Relaxed structures from a DFT study of an O vacancy near the interface of amorphous Al2O3 on amorphous In3GaZn2O8

They can include metastable forms and reference structures, such as a clean host or a free molecule. Learned potentials proposed many of the starting structures, and made any amorphous part.

A reaction's end (Al52Ga10HIn30O157Zn20, charge +1), relaxed in r2SCAN:
270
Lattice="11 0 0 0 11 0 0 0 26.1985" pbc="T T T"
O 7.564 9.457 0.24
O 0.362 10.053 0.211
In 8.273 3.503 0.387
In 2.577 3.72 0.625
O 5.572 7.14 0.63
Zn 6.966 0.219 0.811
Zn 3.637 0.312 0.767
Ga 5.751 5.245 1.042
O 9.248 5.168 1.009
O 5.999 3.169 1.148
In 3.495 7.428 1.105
In 9.421 9.1 1.073
O 1.343 7.714 1.172
O 3.872 5.191 1.413
In 0.11 6.014 1.412
Zn 0.07 2.419 1.615
O 9.205 2.224 1.71
O 3.29 9.652 1.736
O 3.307 2.015 1.903
Zn 1.355 9.703 1.956
O 1.06 3.969 2.274
O 5.861 0.092 2.426
O 9.442 7.484 2.403
O 0.871 0.782 2.56
O 8.853 10.514 2.565
Zn 8.463 5.721 2.701
In 5.343 2.104 2.783
O 6.534 5.6 2.76
O 3.965 7.231 3.174
Zn 4.113 5.149 3.409
Ga 10.328 0.099 3.49
Ga 2.349 1.532 3.459
Zn 8.874 2.716 3.526
O 0.559 6.497 3.624
O 0.23 9.431 3.614
In 4.293 9.444 3.561
O 7.167 1.953 3.94
O 9.435 4.494 4.012
Ga 10.181 7.726 4.111
In 7.266 10.687 4.14
O 4.694 3.489 4.212
O 6.148 8.917 4.24
O 3.553 0.358 4.266
In 0.635 4.418 4.318
Zn 2.313 7.098 4.258
O 10.04 1.489 4.619
In 6.387 6.866 4.551
O 2.645 5.269 4.823
O 1.765 2.555 4.88
O 8.519 7.112 5.002
O 2.936 8.695 5.194
Zn 1.171 9.473 5.337
In 6.316 2.859 5.624
O 8.822 10.153 5.58
O 6.828 4.971 5.687
O 10.824 8.094 5.896
Zn 4.307 0.495 6.028
O 6.347 0.5 5.997
In 8.934 4.999 6.043
In 3.145 3.85 6.161
O 0.08 4.804 6.327
O 5.147 6.908 6.266
In 9.124 1.032 6.473
Zn 1.164 1.551 6.496
O 4.522 2.357 6.633
O 8.136 2.95 6.769
In 8.839 8.401 6.825
O 1.236 10.622 6.828
Zn 0.361 6.548 7.042
In 3.845 8.226 7.082
Zn 5.833 5.452 7.314
O 10.627 1.811 7.584
O 9.328 6.432 7.643
O 4.284 10.283 7.592
O 2.098 2.831 7.707
O 1.739 7.743 7.86
O 7.125 8.762 7.972
In 6.39 10.777 8.016
O 4.149 4.692 8.087
Ga 0.863 9.451 8.163
O 8.303 0.566 8.4
In 3.969 2.537 8.7
O 10.115 9.168 8.778
In 7.742 2.776 8.859
O 6.793 4.835 8.944
O 5.908 1.704 8.996
In 0.353 3.04 9.032
Zn 8.622 5.605 9.236
O 4.309 7.983 9.186
O 9.432 3.865 9.682
Zn 2.229 7.489 9.796
In 6.492 8.088 9.825
O 1.715 9.676 9.796
In 3.831 10.094 9.758
O 3.177 1.086 9.98
In 4.772 5.221 10.046
In 9.254 0.102 10.156
O 5.96 10.11 10.235
Ga 10.105 8.081 10.341
O 1.738 3.775 10.379
O 8.463 7.197 10.409
O 10.784 1.434 10.465
Zn 1.41 0.442 10.648
O 0.483 6.94 10.638
O 4.563 3.271 10.763
O 7.936 1.714 10.902
Zn 5.965 1.865 11.032
O 3.151 6.297 11.046
O 5.973 6.515 11.184
Ga 2.883 2.762 11.518
O 9.822 9.555 11.516
In 9.312 2.967 11.805
In 1.361 5.355 11.86
O 3.606 9.466 11.894
Zn 7.863 6.343 12.134
Zn 5.454 10.329 12.236
O 2.06 1.279 12.304
In 4.415 7.44 12.318
O 10.777 4.138 12.524
O 7.927 4.479 12.619
O 5.405 1.141 12.741
O 2.769 4.059 12.82
O 6.083 8.645 12.78
Ga 9.87 9.012 13.308
O 10.007 1.507 13.359
O 8.618 7.633 13.437
Ga 0.85 1.438 13.635
In 2.421 9.451 13.615
O 0.552 8.386 13.745
O 3.303 7.517 13.997
Al 7.296 4.194 14.224
O 0.927 5.686 14.178
Al 0.021 4.212 14.254
Ga 6.013 1.367 14.44
Zn 3.627 4.394 14.386
O 5.552 4.517 14.381
In 7.051 8.495 14.544
O 7.508 2.444 14.615
O 1.297 10.93 14.568
O 0.998 2.854 14.78
O 9.366 9.991 14.82
Al 0.67 7.161 15.025
O 6.511 10.659 14.987
In 9.217 1.227 15.267
O 9.635 4.352 15.335
O 7.449 5.678 15.347
H 4.961 1.879 15.61
O 3.079 9.392 15.687
O 5.605 7.529 15.844
Al 3.569 7.63 15.847
Al 5.667 5.617 15.871
O 3.869 5.796 15.909
O 10.06 7.354 15.897
Al 9.053 5.89 16.028
O 2.976 3.562 16.297
O 1.823 7.013 16.325
Al 9.691 9.087 16.344
Al 1.84 10.52 16.258
Al 1.274 2.647 16.573
Al 2.29 5.272 16.709
O 7.836 8.806 16.652
Al 6.888 10.417 16.679
O 2.142 1.138 16.842
O 10.478 2.068 16.779
O 0.276 9.755 16.929
O 8.248 0.419 16.988
Al 4.487 3.008 16.984
O 5.756 4.203 17.104
O 0.684 4.36 17.063
Al 9.835 3.659 17.326
O 5.501 9.726 17.433
Al 6.285 8.008 17.556
O 8.966 5.24 17.658
O 8.052 2.975 17.79
O 3.939 7.746 17.884
O 6.687 6.355 18.039
Al 7.257 4.579 18.083
O 2.596 10.249 18.188
O 4.307 1.992 18.359
Al 4.082 9.412 18.388
Al 8.02 1.376 18.459
O 2.573 5.324 18.456
Al 2.587 1.121 18.678
Al 0.839 9.64 18.665
O 1.503 2.591 18.753
Al 2.737 6.978 18.963
O 6.549 0.59 19.091
Al 1.131 4.399 19.099
O 10.272 3.527 19.158
O 1.366 8.043 19.186
O 6.781 8.502 19.264
O 10.155 9.13 19.262
O 0.818 0.23 19.547
O 9.365 0.987 19.513
Al 10.947 1.892 19.529
O 0.085 5.799 19.472
Al 7.249 6.813 19.75
Al 5.149 1.545 19.916
O 7.518 4.751 19.884
Al 9.46 5.064 19.917
Al 10.683 7.474 19.933
O 8.956 6.841 20.083
O 4.528 9.381 20.158
O 3.425 0.907 20.328
Al 6.398 9.96 20.3
Al 9.502 10.391 20.284
O 3.458 6.796 20.555
O 5.949 2.838 20.933
O 1.872 4.316 20.892
O 5.955 6.407 20.923
O 7.991 10.187 21.063
O 5.616 0.382 21.34
O 0.499 1.924 21.262
Al 6.17 4.644 21.312
Al 4.837 7.776 21.323
Al 0.962 0.21 21.48
Al 3.822 10.534 21.465
O 9.86 4.648 21.613
Al 2.967 5.507 21.643
O 0.166 7.477 21.644
O 2.113 9.872 21.558
O 10.431 10.411 21.755
O 6.166 8.815 21.982
Al 1.406 3.115 22.094
O 4.383 4.572 22.198
Al 6.528 1.689 22.291
Al 1.72 8.174 22.402
Al 0.117 5.772 22.514
O 3.623 8.264 22.604
O 8.193 2.277 22.677
Al 7.572 9.573 22.663
O 7.201 4.836 22.833
O 1.893 6.306 22.794
O 2.789 2.406 22.996
Al 8.842 4.083 22.955
O 0.655 4.051 23.332
O 4.015 10.933 23.275
O 1.025 0.437 23.441
Al 10.454 9.988 23.448
Al 4.162 3.4 23.507
O 8.985 8.89 23.486
O 7.041 0.078 23.562
O 5.607 2.388 23.675
O 9.83 5.878 23.769
Al 2.67 0.855 23.879
O 0.763 8.818 23.876
O 4.998 6.408 24.095
Al 6.551 5.738 24.232
Al 4.133 7.876 24.226
Al 8.553 1.492 24.256
Al 5.427 10.777 24.348
Al 9.241 7.362 24.427
O 9.841 0.311 24.579
O 9.354 3.343 24.593
O 7.545 7.094 24.847
O 5.371 9.075 24.825
Al 0.079 3.844 24.958
O 4.016 3.368 25.29
Al 0.548 0.596 25.36
O 2.807 8.012 25.36
O 2.368 0.591 25.555
Al 5.695 2.566 25.585
O 6.593 4.583 25.576
Al 1.018 8.391 25.634
O 7.469 1.769 25.651
O 5.2 0.744 25.825
O 10.264 7.749 25.807
Al 6.538 8.189 25.831
O 0.486 2.325 25.86
O 1.023 4.946 25.968

A reaction's end (Al52Ga10HIn30O157Zn20, charge +1), relaxed in r2SCAN:
270
Lattice="11 0 0 0 11 0 0 0 26.1985" pbc="T T T"
O 7.559 9.46 0.227
O 0.353 10.052 0.212
In 8.226 3.511 0.421
In 2.575 3.711 0.636
O 5.517 7.138 0.565
Zn 6.963 0.229 0.791
Zn 3.627 0.305 0.754
O 9.23 5.171 1.001
Ga 5.731 5.258 1.034
O 5.995 3.171 1.124
In 3.459 7.428 1.127
In 9.406 9.088 1.09
O 1.313 7.716 1.175
O 3.86 5.189 1.415
In 0.102 5.999 1.435
Zn 0.059 2.39 1.636
O 9.19 2.22 1.702
O 3.279 9.652 1.739
O 3.294 1.999 1.889
Zn 1.343 9.704 1.976
O 1.047 3.953 2.272
O 5.866 0.091 2.397
O 9.453 7.468 2.408
O 0.87 0.77 2.583
O 8.86 10.502 2.575
O 6.531 5.63 2.73
Zn 8.464 5.709 2.72
In 5.346 2.092 2.768
O 3.947 7.23 3.179
Zn 4.122 5.148 3.427
Ga 10.326 0.073 3.529
Ga 2.356 1.53 3.477
Zn 8.873 2.699 3.535
O 0.571 6.484 3.624
O 0.239 9.416 3.637
In 4.28 9.439 3.575
O 7.162 1.94 3.938
O 9.433 4.48 4.017
Ga 10.191 7.709 4.126
O 4.715 3.48 4.174
O 6.15 8.916 4.214
In 7.266 10.688 4.155
O 3.577 0.365 4.27
In 0.643 4.407 4.321
Zn 2.315 7.091 4.302
O 10.03 1.481 4.625
In 6.409 6.871 4.566
O 2.66 5.257 4.833
O 1.769 2.555 4.895
O 8.533 7.111 5.01
O 2.932 8.705 5.214
Zn 1.165 9.474 5.382
In 6.298 2.869 5.615
O 8.833 10.153 5.59
O 6.838 4.98 5.678
O 10.835 8.076 5.906
Zn 4.322 0.504 6.048
O 6.356 0.495 6.014
In 8.947 4.965 6.07
In 3.095 3.883 6.245
O 0.104 4.828 6.31
O 5.139 6.902 6.253
In 9.126 1.031 6.501
Zn 1.149 1.578 6.531
O 4.506 2.379 6.626
O 8.092 2.943 6.778
In 8.866 8.391 6.85
O 1.138 10.646 6.863
Zn 0.368 6.547 7.077
In 3.865 8.224 7.105
Zn 5.839 5.456 7.316
O 10.58 2.018 7.499
O 4.301 10.279 7.602
O 9.33 6.398 7.667
O 2.101 2.803 7.771
O 1.764 7.743 7.864
O 7.147 8.748 7.98
In 6.423 10.766 8.038
O 4.137 4.706 8.086
Ga 0.873 9.443 8.2
O 8.344 0.558 8.442
In 3.994 2.522 8.714
O 10.128 9.106 8.773
In 7.742 2.767 8.883
O 5.926 1.688 9.012
O 6.773 4.847 8.951
In 0.322 2.998 9.119
O 4.372 7.968 9.193
Zn 8.614 5.579 9.276
O 9.387 3.835 9.766
Zn 2.216 7.512 9.821
O 1.774 9.631 9.81
In 3.9 10.073 9.791
In 6.532 8.079 9.853
O 3.243 1.054 9.998
In 4.748 5.258 10.05
In 9.219 0.098 10.259
Ga 10.083 8.038 10.337
O 6.02 10.104 10.265
O 10.848 1.308 10.382
O 1.732 3.761 10.419
O 8.448 7.152 10.466
O 0.468 6.907 10.616
Zn 1.488 0.413 10.655
O 4.571 3.288 10.739
O 7.915 1.699 10.951
Zn 5.933 1.845 11.073
O 3.15 6.348 11.061
O 5.962 6.516 11.224
O 9.789 9.489 11.533
Ga 2.921 2.784 11.55
In 1.355 5.356 11.853
O 3.654 9.498 11.927
In 9.13 3.01 11.97
O 2.089 1.3 12.31
Zn 7.783 6.375 12.257
In 4.45 7.492 12.339
Zn 5.519 10.363 12.342
O 10.691 4.159 12.507
O 7.721 4.486 12.739
O 5.387 1.174 12.796
O 2.861 4.139 12.794
O 6.15 8.664 12.837
O 10.01 1.458 13.321
Ga 9.883 8.906 13.31
Ga 0.831 1.442 13.596
O 8.599 7.577 13.57
In 2.459 9.488 13.631
O 0.612 8.388 13.721
O 3.349 7.544 14.027
O 0.978 5.682 14.064
Al 0.01 4.253 14.222
Al 7.166 4.06 14.357
Zn 3.7 4.444 14.374
O 7.632 2.349 14.545
Ga 5.877 1.532 14.562
O 1.309 10.961 14.577
O 1.006 2.889 14.712
O 5.429 3.617 14.683
In 7.1 8.773 14.657
O 9.357 9.935 14.791
Al 0.779 7.123 14.972
O 6.342 10.701 15.075
In 9.198 1.118 15.248
O 9.661 4.466 15.334
O 7.274 5.586 15.371
O 3.075 9.402 15.717
O 10.208 7.309 15.829
O 4.063 5.803 15.897
Al 8.963 6.021 15.941
Al 3.643 7.66 15.865
O 5.632 7.73 15.969
O 3.059 3.543 16.227
O 1.927 6.916 16.275
Al 9.743 9.005 16.302
Al 1.826 10.52 16.253
Al 5.778 5.912 16.406
Al 1.321 2.652 16.477
Al 4.785 2.983 16.559
O 10.508 2.089 16.713
Al 2.431 5.22 16.703
O 8.076 8.487 16.651
Al 6.297 0.231 16.81
O 8.117 0.352 16.919
O 2.133 1.133 16.882
O 0.279 9.746 16.926
O 0.763 4.341 17.048
Al 9.892 3.752 17.18
O 5.815 4.268 17.234
Al 6.551 8.274 17.536
O 8.191 3.04 17.62
O 8.971 5.342 17.599
O 5.525 9.838 17.589
O 3.853 7.728 17.899
O 6.644 6.452 17.973
Al 7.358 4.554 18.055
O 2.567 10.212 18.215
Al 8.107 1.453 18.282
O 4.255 2.515 18.386
Al 4.062 9.364 18.408
O 2.619 5.273 18.473
O 6.399 1.072 18.608
H 3.722 3.284 18.649
Al 2.392 1.037 18.698
Al 0.813 9.617 18.659
O 1.491 2.592 18.822
Al 2.695 6.948 18.98
O 10.258 3.565 19.102
Al 1.108 4.394 19.058
O 1.335 8.029 19.198
O 6.857 8.513 19.3
O 10.147 9.141 19.284
O 0.792 0.255 19.517
O 9.309 0.998 19.482
Al 10.891 1.933 19.513
O 0.1 5.812 19.464
Al 7.234 6.782 19.715
Al 5.185 1.67 19.8
O 7.527 4.771 19.839
Al 9.475 5.077 19.897
Al 10.664 7.481 19.934
O 3.512 0.904 20.136
O 8.944 6.837 20.081
O 4.506 9.29 20.203
Al 9.437 10.393 20.261
Al 6.335 9.75 20.458
O 3.398 6.773 20.593
O 5.959 2.855 20.942
O 1.83 4.31 20.899
O 5.921 6.395 20.881
O 5.695 0.383 21.116
O 7.946 10.164 21.069
O 0.426 1.928 21.256
Al 6.149 4.646 21.311
Al 4.769 7.703 21.399
Al 3.801 10.573 21.356
Al 0.887 0.222 21.488
O 2.098 9.941 21.511
O 9.863 4.645 21.594
O 0.144 7.485 21.65
Al 2.915 5.479 21.67
O 10.369 10.416 21.743
O 6.151 8.76 22.028
Al 1.346 3.112 22.09
O 4.352 4.554 22.188
Al 6.551 1.662 22.261
Al 1.691 8.172 22.41
Al 0.092 5.775 22.511
O 3.553 8.286 22.627
O 8.198 2.298 22.68
Al 7.565 9.566 22.697
O 7.19 4.857 22.814
O 1.853 6.298 22.818
O 2.753 2.379 22.942
Al 8.844 4.133 22.962
O 4.043 10.976 23.154
O 0.625 4.043 23.347
O 0.99 0.433 23.412
Al 10.432 10.004 23.448
O 6.972 0.078 23.487
Al 4.136 3.358 23.474
O 8.975 8.896 23.502
O 5.589 2.363 23.635
O 9.768 5.876 23.737
Al 2.653 0.816 23.813
O 0.749 8.838 23.872
O 5.001 6.468 23.957
Al 6.525 5.758 24.209
Al 4.101 7.895 24.239
Al 8.614 1.589 24.274
Al 5.395 10.804 24.315
Al 9.214 7.359 24.435
O 9.834 0.332 24.579
O 9.356 3.355 24.608
O 7.513 7.112 24.838
O 5.337 9.107 24.816
Al 0.087 3.822 24.985
O 3.991 3.359 25.257
Al 0.556 0.579 25.364
O 2.781 7.999 25.37
O 2.382 0.526 25.49
O 6.55 4.597 25.546
O 7.459 1.782 25.621
Al 5.68 2.572 25.554
Al 0.996 8.393 25.64
O 5.18 0.757 25.797
O 10.246 7.75 25.797
Al 6.509 8.213 25.823
O 0.51 2.302 25.869
O 1.016 4.94 25.978

A reaction's end (Al52Ga10HIn30O157Zn20, charge +1), relaxed in r2SCAN:
270
Lattice="11 0 0 0 11 0 0 0 26.1985" pbc="T T T"
O 7.549 9.468 0.247
O 0.354 10.07 0.211
In 8.254 3.506 0.397
In 2.561 3.726 0.635
O 5.553 7.147 0.629
Zn 6.95 0.232 0.811
Zn 3.626 0.321 0.777
O 9.241 5.17 1.008
Ga 5.737 5.254 1.045
O 5.99 3.18 1.15
In 3.477 7.435 1.109
In 9.407 9.112 1.083
O 1.327 7.728 1.176
O 3.86 5.199 1.417
In 0.099 6.024 1.423
Zn 0.055 2.418 1.622
O 9.189 2.226 1.712
O 3.284 9.659 1.738
O 3.303 2.024 1.911
Zn 1.348 9.717 1.957
O 1.05 3.965 2.28
O 5.85 0.103 2.424
O 9.437 7.487 2.406
O 0.865 0.782 2.562
O 8.851 10.522 2.569
Zn 8.461 5.722 2.704
In 5.337 2.115 2.786
O 6.531 5.609 2.756
O 3.95 7.239 3.173
Zn 4.107 5.161 3.412
Ga 10.326 0.095 3.501
Ga 2.342 1.533 3.462
Zn 8.872 2.721 3.529
O 0.558 6.497 3.623
O 0.231 9.431 3.62
In 4.288 9.444 3.563
O 7.165 1.957 3.938
O 9.437 4.497 4.013
Ga 10.184 7.728 4.112
In 7.261 10.688 4.133
O 4.699 3.506 4.21
O 6.151 8.912 4.214
O 3.537 0.352 4.271
In 0.637 4.419 4.321
Zn 2.307 7.103 4.267
In 6.393 6.867 4.55
O 10.05 1.499 4.614
O 2.641 5.275 4.824
O 1.768 2.56 4.884
O 8.525 7.112 5.003
O 2.936 8.698 5.204
Zn 1.173 9.475 5.345
In 6.319 2.864 5.62
O 8.835 10.151 5.559
O 6.84 4.974 5.686
O 10.832 8.089 5.899
Zn 4.303 0.492 6.028
O 6.335 0.478 5.976
In 8.944 5.002 6.047
In 3.151 3.86 6.164
O 0.088 4.808 6.329
O 5.145 6.908 6.253
In 9.148 1.025 6.463
Zn 1.169 1.554 6.496
O 4.526 2.357 6.614
O 8.149 2.941 6.745
In 8.851 8.397 6.813
O 1.212 10.625 6.837
Zn 0.368 6.548 7.058
In 3.849 8.222 7.087
Zn 5.844 5.461 7.31
O 10.632 1.833 7.583
O 4.279 10.286 7.603
O 2.119 2.814 7.706
O 9.341 6.435 7.651
O 1.745 7.75 7.871
O 7.132 8.734 7.944
In 6.407 10.752 7.988
O 4.157 4.702 8.068
Ga 0.876 9.454 8.18
O 8.326 0.531 8.368
In 3.995 2.536 8.681
In 7.778 2.766 8.827
O 10.129 9.171 8.811
O 5.939 1.687 8.93
O 6.809 4.841 8.935
In 0.385 3.032 9.041
Zn 8.636 5.6 9.249
O 4.332 7.969 9.176
O 9.458 3.859 9.664
Zn 2.234 7.498 9.812
In 6.51 8.059 9.803
O 1.743 9.684 9.806
In 3.86 10.092 9.774
O 3.205 1.105 10.025
In 4.774 5.24 10.039
In 9.286 0.052 10.122
O 5.995 10.083 10.202
O 1.799 3.763 10.357
O 8.463 7.176 10.433
Ga 10.115 8.046 10.358
O 10.802 1.402 10.467
O 0.497 6.907 10.629
Zn 1.435 0.429 10.692
O 4.62 3.273 10.687
O 7.983 1.69 10.841
Zn 6.01 1.852 10.938
O 3.181 6.326 11.053
O 5.974 6.524 11.209
Ga 2.947 2.719 11.472
O 9.793 9.507 11.538
In 9.339 2.938 11.756
In 1.452 5.322 11.859
O 3.644 9.472 11.902
Zn 7.813 6.368 12.192
Zn 5.527 10.299 12.21
O 2.046 1.301 12.347
In 4.445 7.448 12.372
O 10.865 4.035 12.465
O 5.493 1.118 12.603
O 7.918 4.455 12.602
O 2.983 4.061 12.754
O 6.132 8.65 12.849
Ga 9.862 8.907 13.317
O 9.967 1.544 13.438
O 8.583 7.562 13.557
In 2.45 9.497 13.631
Ga 0.793 1.433 13.655
O 0.589 8.391 13.702
O 0.983 5.674 14.041
O 3.312 7.567 14.022
Al 0.027 4.246 14.189
Ga 5.983 1.494 14.312
Al 7.871 4.178 14.323
Zn 3.181 3.507 14.48
O 7.55 2.473 14.633
In 7.075 8.745 14.648
O 1.259 10.934 14.585
O 1.069 2.917 14.768
O 9.298 9.913 14.818
Al 0.771 7.125 14.944
O 9.497 4.589 15.012
O 6.442 10.815 15.043
O 4.639 2.414 15.101
In 9.113 1.089 15.315
O 7.2 5.55 15.296
O 3.072 9.423 15.713
O 10.21 7.303 15.825
Al 8.878 6.117 15.941
Al 3.624 7.644 15.861
O 5.621 7.686 15.914
O 4.008 5.802 15.96
O 1.889 6.966 16.263
Al 9.735 8.989 16.337
Al 1.81 10.528 16.277
Al 5.706 5.824 16.361
O 2.893 3.577 16.475
Al 1.207 2.693 16.646
O 8.061 8.332 16.612
O 10.382 2.157 16.678
Al 2.407 5.292 16.724
Al 6.404 0.104 16.822
H 5.96 1.623 16.792
O 2.024 1.15 16.873
Al 4.563 2.851 16.855
O 0.259 9.752 16.948
O 8.18 0.239 17.052
O 0.57 4.391 17.07
O 5.738 4.162 17.187
Al 9.805 3.689 17.422
O 8.845 5.227 17.481
Al 6.489 8.186 17.512
O 5.509 9.768 17.463
O 8.085 2.927 17.848
O 3.84 7.768 17.89
O 6.569 6.381 17.962
Al 7.247 4.485 18.09
O 2.578 10.276 18.218
O 4.195 2.002 18.377
Al 4.061 9.407 18.377
Al 8.042 1.316 18.468
O 2.505 5.366 18.485
Al 2.54 1.152 18.697
Al 0.813 9.666 18.689
O 1.413 2.618 18.77
Al 2.68 7.014 18.982
O 6.504 0.6 19.062
Al 1.078 4.441 19.097
O 10.206 3.556 19.221
O 1.307 8.06 19.209
O 6.821 8.52 19.258
O 10.127 9.148 19.291
O 0.009 5.817 19.479
O 0.791 0.255 19.579
O 9.356 0.996 19.556
Al 10.914 1.92 19.604
Al 7.195 6.803 19.717
Al 5.081 1.576 19.905
O 7.493 4.789 19.859
Al 9.421 5.09 20.008
Al 10.638 7.496 19.95
O 8.9 6.854 20.091
O 4.519 9.388 20.156
Al 6.377 9.967 20.3
Al 9.485 10.396 20.315
O 3.365 0.933 20.378
O 3.406 6.828 20.574
O 5.919 2.86 20.923
O 1.819 4.345 20.908
O 5.902 6.414 20.889
O 7.962 10.22 21.076
O 5.591 0.402 21.323
O 0.468 1.939 21.315
Al 6.109 4.661 21.32
Al 4.801 7.793 21.322
Al 0.952 0.22 21.504
Al 3.795 10.543 21.468
Al 2.928 5.527 21.649
O 2.088 9.867 21.564
O 9.826 4.659 21.67
O 0.133 7.471 21.662
O 10.415 10.424 21.78
O 6.152 8.815 21.972
Al 1.388 3.137 22.119
O 4.348 4.589 22.195
Al 6.493 1.705 22.28
Al 1.698 8.183 22.41
Al 0.102 5.784 22.561
O 3.608 8.286 22.614
O 8.158 2.287 22.683
Al 7.546 9.581 22.668
O 7.165 4.856 22.827
O 1.877 6.326 22.821
O 2.77 2.429 23.014
Al 8.793 4.075 22.981
O 4 10.949 23.277
O 0.646 4.076 23.358
O 1.022 0.442 23.458
Al 4.14 3.425 23.519
O 8.958 8.899 23.493
Al 10.431 9.991 23.467
O 7.017 0.087 23.566
O 5.585 2.41 23.672
O 9.82 5.892 23.816
Al 2.663 0.876 23.892
O 0.741 8.823 23.884
O 4.973 6.412 24.094
Al 6.529 5.753 24.239
Al 4.114 7.884 24.233
Al 8.522 1.486 24.257
Al 9.218 7.378 24.446
Al 5.406 10.785 24.354
O 9.823 0.322 24.584
O 9.329 3.348 24.601
O 5.356 9.083 24.827
O 7.521 7.107 24.854
Al 0.05 3.867 24.977
O 4.003 3.386 25.3
Al 0.536 0.613 25.364
O 2.791 8.026 25.367
O 2.358 0.622 25.569
Al 5.678 2.579 25.586
O 6.578 4.591 25.575
Al 1.002 8.406 25.642
O 7.447 1.775 25.653
O 5.181 0.757 25.825
O 10.242 7.774 25.82
Al 6.52 8.203 25.842
O 0.462 2.341 25.866
O 1.01 4.961 25.983
